Relaxed crystal structures

RbInGeCl6 (F-43m), relaxed in r2SCAN:
{"group": "F-43m", "cell": {"a": 9.888}, "sites": [["Rb", "4a", 0, 0, 0], ["In", "4b", 0.5, 0.5, 0.5], ["Ge", "4c", 0.25, 0.25, 0.25], ["Cl", "24g", 0.0164, 0.25, 0.25]]}

RbInGeCl6 (Pc), relaxed in r2SCAN:
{"group": "Pn", "cell": {"a": 6.927, "b": 8.036, "c": 10.018, "beta": 92.28}, "sites": [["In", "2a", 0, 0.2566, 0], ["Ge", "2a", -0.0558, 0.3148, 0.5334], ["Rb", "2a", 0.4865, 0.133, 0.2499], ["Cl", "2a", 0.0539, 0.306, 0.2377], ["Cl", "2a", 0.8341, 0.2922, 0.7673], ["Cl", "2a", 0.6241, 0.4524, 0.0666], ["Cl", "2a", 0.2853, 0.1122, 0.9345], ["Cl", "2a", 0.1404, 0.5586, 0.9591], ["Cl", "2a", 0.7945, 1.0124, 0.0279]]}

RbInGeCl6 (P3), no spin, relaxed in r2SCAN:
{"group": "P3", "cell": {"a": 6.803, "c": 7.169}, "sites": [["Rb", "1a", 0, 0, 0], ["In", "1b", "1/3", "2/3", 0.4846], ["Ge", "1c", "2/3", "1/3", 0.4779], ["Cl", "3d", 0.0063, 0.3995, 0.2678], ["Cl", "3d", 0.0281, 0.671, 0.6763]]}

RbInGeCl6 (P21), relaxed in r2SCAN:
{"group": "P2_1", "cell": {"a": 6.897, "b": 7.796, "c": 10.77, "beta": 99.91}, "sites": [["Rb", "2a", 0.7259, 0, 0.0124], ["Ge", "2a", 0.8452, 0.4549, 0.2865], ["In", "2a", 0.2593, -0.0063, 0.3427], ["Cl", "2a", 0.8398, 0.5927, 0.0956], ["Cl", "2a", 0.5823, 0.2821, 0.2088], ["Cl", "2a", 0.0888, 0.2314, 0.2128], ["Cl", "2a", 0.3971, 0.8343, 0.1908], ["Cl", "2a", 0.4654, 0.0969, 0.5229], ["Cl", "2a", -0.0173, 0.8492, 0.3954]]}

RbInGeCl6 (P-1), relaxed in r2SCAN:
{"group": "P-1", "cell": {"a": 11.405, "b": 6.675, "c": 30.385, "alpha": 90.27, "beta": 103.49, "gamma": 90.4}, "sites": [["Rb", "2i", 0.0155, 0.7532, 0.0751], ["Rb", "2i", 0.518, 0.7601, 0.0788], ["Rb", "2i", 0.8401, 0.2793, 0.1866], ["Rb", "2i", 0.3365, 0.2787, 0.1867], ["Ge", "2i", 0.7582, 0.2111, 0.032], ["Ge", "2i", 0.2579, 0.2131, 0.0315], ["Ge", "2i", 0.1001, 0.7323, 0.2402], ["Ge", "2i", 0.5966, 0.7583, 0.234], ["In", "2i", 0.4368, 0.8266, 0.3958], ["In", "2i", 0.7728, 0.8249, 0.3964], ["In", "2i", 0.9374, 0.3251, 0.3968], ["In", "2i", 0.2724, 0.3257, 0.3963], ["Cl", "2i", 0.9638, 0.2348, 0.0339], ["Cl", "2i", 0.4629, 0.2301, 0.0331], ["Cl", "2i", 0.7826, 0.0029, 0.0944], ["Cl", "2i", 0.2765, 0.0055, 0.0937], ["Cl", "2i", 0.7608, 0.4981, 0.0747], ["Cl", "2i", 0.2631, 0.5007, 0.0742], ["Cl", "2i", 0.8941, 0.7324, 0.237], ["Cl", "2i", 0.3903, 0.7595, 0.2304], ["Cl", "2i", 0.0979, 0.0375, 0.2047], ["Cl", "2i", 0.5892, 0.0232, 0.1849], ["Cl", "2i", 0.0809, 0.5409, 0.1736], ["Cl", "2i", 0.5821, 0.5223, 0.1759], ["Cl", "2i", 0.0744, 0.4563, 0.3477], ["Cl", "2i", 0.2568, 0.0088, 0.3475], ["Cl", "2i", 0.892, 0.009, 0.3479], ["Cl", "2i", 0.5759, 0.9602, 0.3481], ["Cl", "2i", 0.3915, 0.5087, 0.3475], ["Cl", "2i", 0.7565, 0.5054, 0.3485], ["Cl", "2i", 0.1353, 0.1928, 0.4449], ["Cl", "2i", 0.3171, 0.6441, 0.4445], ["Cl", "2i", 0.954, 0.6447, 0.4445], ["Cl", "2i", 0.634, 0.6925, 0.4444], ["Cl", "2i", 0.4533, 0.1446, 0.4442], ["Cl", "2i", 0.8185, 0.1413, 0.4455]]}

RbInGeCl6 (P-1), relaxed in r2SCAN:
{"group": "P-1", "cell": {"a": 13.04, "b": 6.395, "c": 6.367, "alpha": 94.17, "beta": 93.5, "gamma": 88.21}, "sites": [["In", "2i", 0.0782, 0.7436, 0.0439], ["Ge", "2i", 0.4009, 0.7469, -0.0118], ["Rb", "2i", 0.2883, 0.1676, 0.428], ["Cl", "2i", 0.7737, 0.1067, 0.1376], ["Cl", "2i", 0.9198, 0.5934, 0.1922], ["Cl", "2i", 0.6305, 0.6033, 0.0939], ["Cl", "2i", 0.2, 0.6477, 0.326], ["Cl", "2i", 0.5412, 0.1898, 0.3337], ["Cl", "2i", 0.0398, 0.0968, 0.2459]]}

RbInGeCl6 (P21/c), relaxed in r2SCAN:
{"group": "P2_1/c", "cell": {"a": 6.308, "b": 6.406, "c": 26.38, "beta": 94.15}, "sites": [["In", "4e", 0.0342, 0.7438, 0.0387], ["Ge", "4e", 0.9668, 0.7462, 0.1934], ["Rb", "4e", 0.3823, 0.1707, 0.1493], ["Cl", "4e", 0.8312, 0.9055, 0.1105], ["Cl", "4e", 0.7966, 0.4246, 0.0362], ["Cl", "4e", 0.8672, 0.4097, 0.1764], ["Cl", "4e", 0.3085, 0.6436, 0.1034], ["Cl", "4e", 0.659, 0.8427, 0.2295], ["Cl", "4e", 0.2419, 0.0819, 0.0238]]}

RbInGeCl6 (P21/c), relaxed in r2SCAN:
{"group": "P2_1/c", "cell": {"a": 6.556, "b": 26.032, "c": 6.369, "beta": 93.25}, "sites": [["In", "4e", 0.1233, 0.2096, 0.7308], ["Ge", "4e", -0.007, 0.0541, 0.7401], ["Rb", "4e", 0.4638, 0.0988, 0.1663], ["Cl", "4e", 0.8826, 0.1419, 0.8651], ["Cl", "4e", 0.9053, 0.2201, 0.3925], ["Cl", "4e", 0.9266, 0.0662, 0.3848], ["Cl", "4e", 0.3514, 0.1405, 0.6359], ["Cl", "4e", 0.6711, 0.0239, 0.8025], ["Cl", "4e", 0.3435, 0.2202, 0.0747]]}

RbInGeCl6 (P-1), relaxed in r2SCAN:
{"group": "P-1", "cell": {"a": 7.232, "b": 11.027, "c": 10.016, "alpha": 54.43, "beta": 63.07, "gamma": 84.2}, "sites": [["In", "2i", -0.0743, 0.3287, 0.0129], ["Ge", "2i", 0.3937, 0.1587, 0.0342], ["Rb", "2i", 0.7643, 0.7979, 0.4833], ["Cl", "2i", 0.2912, 0.8944, 0.2312], ["Cl", "2i", 0.6026, 0.1152, 0.2421], ["Cl", "2i", 0.8355, 0.8055, 0.1162], ["Cl", "2i", 0.7439, 0.4569, 0.1715], ["Cl", "2i", 0.1648, 0.5385, 0.2357], ["Cl", "2i", 0.0583, 0.1722, 0.2613]]}

RbInGeCl6 (P21), relaxed in r2SCAN:
{"group": "P2_1", "cell": {"a": 7.614, "b": 15.916, "c": 9.701, "beta": 90.07}, "sites": [["In", "2a", 0.1234, 0.052, 0.9505], ["In", "2a", 0.6294, 0.0582, 0.9453], ["Ge", "2a", 0.8912, 0.9324, 0.6284], ["Ge", "2a", 0.3857, 0.8751, 0.5435], ["Rb", "2a", 0.648, 0.811, 0.1346], ["Rb", "2a", 0.393, 0.1352, 0.3569], ["Cl", "2a", 0.136, 0.1819, 0.0775], ["Cl", "2a", 0.6168, 0.1898, 0.0683], ["Cl", "2a", 0.8896, 0.7927, 0.586], ["Cl", "2a", 0.3885, 0.7603, 0.3985], ["Cl", "2a", 0.1123, 0.9143, 0.8264], ["Cl", "2a", 0.6426, 0.9187, 0.8249], ["Cl", "2a", 0.8813, 0.1109, 0.7909], ["Cl", "2a", 0.3719, 0.0994, 0.781], ["Cl", "2a", 0.1285, 0.4998, 0.8919], ["Cl", "2a", 0.6183, 0.4903, 0.9054], ["Cl", "2a", 0.8404, 0.4531, 0.5661], ["Cl", "2a", 0.3941, 0.4508, 0.5777]]}

RbInGeCl6 (P-1), relaxed in r2SCAN:
{"group": "P-1", "cell": {"a": 7.257, "b": 11.351, "c": 14.072, "alpha": 112.58, "beta": 90.76, "gamma": 92.87}, "sites": [["Rb", "2i", 0.0142, 0.2804, 0.3126], ["Rb", "2i", 0.0208, 0.225, 0.6839], ["In", "2i", 0.1112, 0.0969, 0.9295], ["In", "2i", 0.3761, 0.4182, 0.0786], ["Ge", "2i", 0.4535, 0.9335, 0.6223], ["Ge", "2i", 0.4652, 0.4353, 0.6166], ["Cl", "2i", 0.1058, 0.3304, 0.9456], ["Cl", "2i", 0.1245, 0.9744, 0.2083], ["Cl", "2i", 0.1363, 0.8748, 0.935], ["Cl", "2i", 0.1528, 0.9114, 0.5598], ["Cl", "2i", 0.1589, 0.4154, 0.5563], ["Cl", "2i", 0.1708, 0.4956, 0.2234], ["Cl", "2i", 0.3472, 0.5253, 0.7924], ["Cl", "2i", 0.3581, 0.1899, 0.0736], ["Cl", "2i", 0.374, 0.0568, 0.8032], ["Cl", "2i", 0.3914, 0.635, 0.0627], ["Cl", "2i", 0.4523, 0.7392, 0.6392], ["Cl", "2i", 0.4675, 0.2309, 0.6162]]}
